Relaxed structures: Fd-3m YRh2(100) on Pnma Ba3GeO(010)

2 cells of YRh2(100) on 1 of Ba3GeO(010), with [010] along [001]; the film is strained by +1.4% and +0.3% in the plane and −1.0% along its normal. The learned potential PET-MAD placed the film on the substrate, for up to three pairs of terminations. DFT then relaxed up to 6 Å on each side of the interface, with the rest of the substrate held and the rest of the film rigid, and the same atoms of each slab alone.

The interface (30 Ba, 10 Ge, 10 O, 28 Rh and 14 Y atoms), relaxed in r2SCAN+rVV10:
92
Lattice="7.5074 0 0 0 7.5859 0 0 0 53.76" pbc="T T F"
Ba 5.199 1.669 7.223
O 4.145 3.684 7.161
Ba 5.694 5.381 7.33
Ba 2.91 3.92 9.301
Ba 0.664 0.147 9.481
Ge 7.208 3.423 9.459
Ge 3.862 7.307 9.557
Ba 5.333 1.646 11.713
Ba 5.843 5.399 11.688
O 0.057 7.572 12.043
O 3.684 3.782 12.137
Ba 1.61 2.164 12.533
Ba 2.143 5.957 12.533
Ge 3.682 0.236 14.806
Ba 4.296 3.687 14.806
Ge 0.071 4.029 14.806
Ba 6.965 7.48 14.806
Ba 1.61 2.164 17.078
Ba 2.143 5.957 17.078
O 0 0 17.481
O 3.754 3.793 17.481
Ba 5.364 1.629 17.884
Ba 5.897 5.422 17.884
Ba 0.542 0.106 20.156
Ge 7.436 3.557 20.156
Ba 3.212 3.899 20.156
Ge 3.825 7.35 20.156
Ba 5.364 1.629 22.429
Ba 5.897 5.422 22.429
O 0 0 22.831
O 3.754 3.793 22.831
Ba 1.61 2.164 23.234
Ba 2.143 5.957 23.234
Ge 3.682 0.236 25.507
Ba 4.296 3.687 25.507
Ge 0.071 4.029 25.507
Ba 6.965 7.48 25.507
Ba 1.61 2.164 27.779
Ba 2.143 5.957 27.779
O 3.802 3.902 28.036
O 7.452 0.119 28.163
Ba 5.403 1.884 28.504
Ba 5.783 5.662 28.494
Ge 0.161 3.781 30.273
Ge 3.614 7.52 30.331
Ba 0.295 0.277 31.033
Ba 3.482 4.084 31.382
Ba 3.888 0.64 33.334
Ba 7.145 4.234 33.292
O 4.597 3.316 33.719
Rh 0.711 1.492 34.847
Rh 2.664 3.41 34.826
Rh 4.465 5.29 34.849
Rh 6.507 7.224 34.863
Y 5.436 2.506 35.649
Y 1.698 6.255 35.629
Rh 2.594 1.541 36.634
Rh 0.749 3.472 36.567
Rh 6.357 5.338 36.648
Rh 4.477 7.23 36.569
Y 7.318 0.59 37.497
Y 3.545 4.394 37.504
Rh 4.493 1.567 38.432
Rh 6.359 3.436 38.443
Rh 0.755 5.347 38.423
Rh 2.61 7.217 38.418
Y 5.424 6.299 39.349
Y 1.667 2.499 39.353
Rh 6.372 1.544 40.284
Rh 4.495 3.44 40.284
Rh 2.618 5.337 40.284
Rh 0.741 7.233 40.284
Y 3.557 0.596 41.209
Y 7.31 4.388 41.209
Rh 0.757 1.552 42.146
Rh 2.609 3.435 42.147
Rh 4.511 5.345 42.146
Rh 6.363 7.228 42.147
Y 5.432 2.494 43.023
Y 1.678 6.287 43.023
Rh 0.723 3.447 44.042
Rh 4.477 7.24 44.042
Rh 2.629 1.552 44.053
Rh 6.383 5.345 44.053
Y 7.308 0.599 44.748
Y 3.554 4.392 44.748
Rh 4.567 1.588 45.808
Rh 6.309 3.405 45.813
Rh 0.813 5.381 45.808
Rh 2.555 7.198 45.813
Y 1.672 2.499 46.589
Y 5.426 6.292 46.589

The strained slab of Fd-3m YRh2(100) alone (28 Rh and 14 Y atoms), relaxed in r2SCAN+rVV10:
42
Lattice="7.5074 0 0 0 7.5859 0 0 0 25.6" pbc="T T F"
Rh 0.699 1.535 6.965
Rh 2.67 3.472 6.965
Rh 4.453 5.328 6.965
Rh 6.423 7.265 6.965
Y 5.437 2.503 7.534
Y 1.683 6.296 7.534
Rh 2.629 1.535 8.686
Rh 0.738 3.471 8.686
Rh 6.383 5.328 8.686
Rh 4.492 7.264 8.686
Y 7.314 0.607 9.506
Y 3.561 4.4 9.506
Rh 4.532 1.593 10.456
Rh 6.343 3.414 10.455
Rh 0.778 5.386 10.456
Rh 2.59 7.207 10.455
Y 1.684 2.504 11.373
Y 5.437 6.297 11.373
Rh 6.375 1.556 12.34
Rh 4.498 3.453 12.34
Rh 2.621 5.349 12.34
Rh 0.744 7.246 12.34
Y 3.56 0.608 13.266
Y 7.314 4.401 13.266
Rh 0.76 1.564 14.202
Rh 2.612 3.448 14.203
Rh 4.514 5.357 14.202
Rh 6.366 7.241 14.203
Y 5.435 2.506 15.079
Y 1.681 6.299 15.079
Rh 2.632 1.564 16.109
Rh 0.726 3.459 16.099
Rh 6.386 5.357 16.109
Rh 4.48 7.252 16.099
Y 7.311 0.612 16.805
Y 3.558 4.405 16.805
Rh 4.57 1.601 17.864
Rh 6.312 3.418 17.87
Rh 0.816 5.394 17.864
Rh 2.558 7.211 17.87
Y 1.675 2.511 18.645
Y 5.429 6.304 18.645

The interface (30 Ba, 10 Ge, 10 O, 28 Rh and 14 Y atoms), relaxed in r2SCAN+rVV10:
92
Lattice="7.5074 0 0 0 7.5859 0 0 0 53.76" pbc="T T F"
O 4.145 3.684 6.842
Ba 5.199 1.669 6.904
Ba 5.694 5.381 7.011
Ba 2.91 3.92 8.982
Ge 7.208 3.423 9.139
Ba 0.664 0.147 9.162
Ge 3.862 7.307 9.238
Ba 5.333 1.646 11.394
Ba 5.843 5.399 11.369
O 0.057 7.572 11.724
O 3.684 3.782 11.818
Ba 1.61 2.164 12.214
Ba 2.143 5.957 12.214
Ge 3.682 0.236 14.487
Ba 4.296 3.687 14.487
Ge 0.071 4.029 14.487
Ba 6.965 7.48 14.487
Ba 1.61 2.164 16.759
Ba 2.143 5.957 16.759
O 0 0 17.162
O 3.754 3.793 17.162
Ba 5.364 1.629 17.564
Ba 5.897 5.422 17.564
Ba 0.542 0.106 19.837
Ge 7.436 3.557 19.837
Ba 3.212 3.899 19.837
Ge 3.825 7.35 19.837
Ba 5.364 1.629 22.11
Ba 5.897 5.422 22.11
O 0 0 22.512
O 3.754 3.793 22.512
Ba 1.61 2.164 22.915
Ba 2.143 5.957 22.915
Ge 3.682 0.236 25.188
Ba 4.296 3.687 25.188
Ge 0.071 4.029 25.188
Ba 6.965 7.48 25.188
Ba 1.61 2.164 27.46
Ba 2.143 5.957 27.46
O 3.746 3.832 27.814
O 7.489 0.03 27.891
Ba 5.365 1.757 28.2
Ba 5.81 5.51 28.177
Ge 0.019 3.637 30.141
Ge 3.673 7.435 30.167
Ba 0.294 0.091 30.497
Ba 3.316 3.983 30.719
Ba 6.562 4.193 33.147
Ba 3.697 0.844 33.215
O 4.03 3.483 33.173
Y 3.281 4.176 34.977
Y 7.333 0.371 35.26
Rh 0.556 3.197 36.029
Rh 4.363 7.026 36.023
Rh 2.597 1.268 36.087
Rh 6.376 5.104 36.057
Y 5.306 2.307 37.022
Y 1.62 6.028 37.102
Rh 0.658 1.306 37.839
Rh 2.499 3.229 37.829
Rh 4.409 5.11 37.805
Rh 6.272 7.017 37.816
Y 3.475 0.385 38.837
Y 7.202 4.159 38.83
Rh 6.272 1.336 39.694
Rh 4.387 3.228 39.701
Rh 2.527 5.129 39.713
Rh 0.629 7.011 39.719
Y 1.579 2.275 40.633
Y 5.333 6.068 40.633
Rh 4.395 1.327 41.558
Rh 6.272 3.224 41.558
Rh 0.641 5.12 41.558
Rh 2.518 7.017 41.558
Y 7.212 0.377 42.518
Y 3.458 4.17 42.518
Rh 2.544 1.298 43.432
Rh 0.626 3.24 43.424
Rh 6.298 5.091 43.432
Rh 4.38 7.033 43.424
Y 5.334 2.271 44.361
Y 1.58 6.064 44.361
Rh 0.656 1.342 45.237
Rh 2.499 3.196 45.248
Rh 4.41 5.135 45.237
Rh 6.252 6.989 45.248
Y 3.457 0.375 46.326
Y 7.211 4.168 46.326
Rh 6.239 1.345 46.939
Rh 4.441 3.193 46.935
Rh 2.485 5.138 46.939
Rh 0.687 6.986 46.935

The strained slab of Fd-3m YRh2(100) alone (28 Rh and 14 Y atoms), relaxed in r2SCAN+rVV10:
42
Lattice="7.5074 0 0 0 7.5859 0 0 0 25.6" pbc="T T F"
Y 6.742 7.541 6.858
Y 3.337 4.108 6.961
Rh 2.627 1.373 7.814
Rh 0.62 3.334 7.812
Rh 6.305 5.052 7.798
Rh 4.247 7.048 7.8
Y 5.345 2.275 8.798
Y 1.536 6.12 8.812
Rh 0.615 1.323 9.488
Rh 2.476 3.232 9.64
Rh 4.346 5.094 9.571
Rh 6.212 7.012 9.6
Y 3.445 0.41 10.565
Y 7.195 4.192 10.567
Rh 6.266 1.356 11.439
Rh 0.624 7.041 11.443
Rh 4.372 3.239 11.467
Rh 2.503 5.139 11.466
Y 1.562 2.293 12.379
Y 5.315 6.086 12.379
Rh 4.377 1.345 13.304
Rh 6.254 3.242 13.304
Rh 0.623 5.138 13.304
Rh 2.5 7.034 13.304
Y 7.194 0.395 14.264
Y 3.44 4.188 14.264
Rh 2.527 1.316 15.178
Rh 0.608 3.258 15.17
Rh 6.28 5.109 15.178
Rh 4.362 7.051 15.17
Y 5.316 2.289 16.107
Y 1.562 6.082 16.107
Rh 0.638 1.36 16.983
Rh 2.481 3.214 16.994
Rh 4.392 5.153 16.983
Rh 6.235 7.007 16.994
Y 3.439 0.393 18.072
Y 7.193 4.186 18.072
Rh 6.221 1.363 18.685
Rh 4.423 3.211 18.681
Rh 2.467 5.156 18.685
Rh 0.669 7.004 18.681

The interface (30 Ba, 10 Ge, 10 O, 28 Rh and 14 Y atoms), relaxed in r2SCAN+rVV10:
92
Lattice="7.5074 0 0 0 7.5859 0 0 0 53.76" pbc="T T F"
Ba 5.199 1.669 6.945
O 4.145 3.684 6.883
Ba 5.694 5.381 7.052
Ba 2.91 3.92 9.023
Ba 0.664 0.147 9.203
Ge 7.208 3.423 9.181
Ge 3.862 7.307 9.279
Ba 5.333 1.646 11.435
Ba 5.843 5.399 11.41
O 0.057 7.572 11.765
O 3.684 3.782 11.86
Ba 1.61 2.164 12.255
Ba 2.143 5.957 12.255
Ge 3.682 0.236 14.528
Ba 4.296 3.687 14.528
Ge 0.071 4.029 14.528
Ba 6.965 7.48 14.528
Ba 1.61 2.164 16.801
Ba 2.143 5.957 16.801
O 0 0 17.203
O 3.754 3.793 17.203
Ba 5.364 1.629 17.606
Ba 5.897 5.422 17.606
Ba 0.542 0.106 19.878
Ge 7.436 3.557 19.878
Ba 3.212 3.899 19.878
Ge 3.825 7.35 19.878
Ba 5.364 1.629 22.151
Ba 5.897 5.422 22.151
O 0 0 22.554
O 3.754 3.793 22.554
Ba 1.61 2.164 22.956
Ba 2.143 5.957 22.956
Ge 3.682 0.236 25.229
Ba 4.296 3.687 25.229
Ge 0.071 4.029 25.229
Ba 6.965 7.48 25.229
Ba 1.61 2.164 27.501
Ba 2.143 5.957 27.501
O 3.765 3.85 27.824
O 7.476 0.057 27.925
Ba 5.383 1.806 28.198
Ba 5.798 5.563 28.203
Ge 0.077 3.699 30.069
Ge 3.63 7.487 30.073
Ba 0.263 0.155 30.582
Ba 3.383 3.982 30.831
Ba 3.745 0.712 33.143
O 4.317 3.238 33.099
Ba 6.772 4.046 33.104
Rh 1.288 2.288 34.661
Rh 5.283 6.243 34.711
Y 3.798 3.735 35.083
Y 0.21 7.399 35.312
Rh 1.103 4.501 36.232
Rh 3.067 6.447 36.245
Rh 4.869 0.717 36.292
Rh 6.81 2.645 36.297
Y 2.176 1.66 37.156
Y 5.883 5.385 37.181
Rh 4.863 2.675 38.027
Rh 1.122 6.459 38.011
Rh 6.754 0.752 38.066
Rh 2.988 4.55 38.056
Y 0.229 3.548 38.999
Y 3.979 7.35 38.994
Rh 1.147 0.751 39.895
Rh 3.011 2.652 39.922
Rh 4.882 4.555 39.903
Rh 6.772 6.437 39.917
Y 5.82 1.693 40.83
Y 2.067 5.486 40.83
Rh 3.005 0.744 41.755
Rh 1.128 2.641 41.755
Rh 6.759 4.537 41.755
Rh 4.882 6.434 41.755
Y 3.985 3.632 42.694
Y 0.232 7.425 42.694
Rh 4.876 0.731 43.636
Rh 1.122 4.524 43.636
Rh 6.76 2.642 43.651
Rh 3.006 6.435 43.651
Y 2.148 1.764 44.474
Y 5.901 5.557 44.474
Rh 6.81 0.747 45.423
Rh 4.883 2.671 45.434
Rh 3.056 4.54 45.423
Rh 1.129 6.464 45.434
Y 0.229 3.616 46.379
Y 3.982 7.409 46.379
Rh 1.418 1.007 46.919
Rh 5.172 4.8 46.919

The strained slab of Fd-3m YRh2(100) alone (28 Rh and 14 Y atoms), relaxed in r2SCAN+rVV10:
42
Lattice="7.5074 0 0 0 7.5859 0 0 0 25.6" pbc="T T F"
Rh 1.364 2.408 6.709
Rh 5.116 6.204 6.708
Y 3.968 3.573 7.227
Y 0.215 7.363 7.226
Rh 4.856 0.716 8.233
Rh 6.79 2.654 8.24
Rh 1.101 4.508 8.233
Rh 3.036 6.446 8.24
Y 2.125 1.644 9.123
Y 5.878 5.439 9.123
Rh 6.742 0.759 10.011
Rh 4.842 2.689 9.989
Rh 2.989 4.552 10.011
Rh 1.088 6.482 9.989
Y 0.197 3.575 10.941
Y 3.951 7.368 10.941
Rh 1.109 0.776 11.871
Rh 2.986 2.672 11.891
Rh 4.863 4.569 11.871
Rh 6.739 6.465 11.891
Y 5.792 1.713 12.796
Y 2.038 5.506 12.796
Rh 2.977 0.765 13.722
Rh 1.1 2.661 13.722
Rh 6.73 4.558 13.722
Rh 4.854 6.454 13.722
Y 3.957 3.653 14.66
Y 0.203 7.445 14.66
Rh 4.848 0.751 15.603
Rh 6.731 2.663 15.618
Rh 1.094 4.544 15.603
Rh 2.978 6.456 15.618
Y 2.119 1.784 16.441
Y 5.873 5.577 16.441
Rh 6.781 0.767 17.39
Rh 4.854 2.692 17.401
Rh 3.028 4.56 17.39
Rh 1.1 6.485 17.401
Y 0.2 3.637 18.346
Y 3.954 7.43 18.346
Rh 1.39 1.027 18.886
Rh 5.143 4.82 18.886
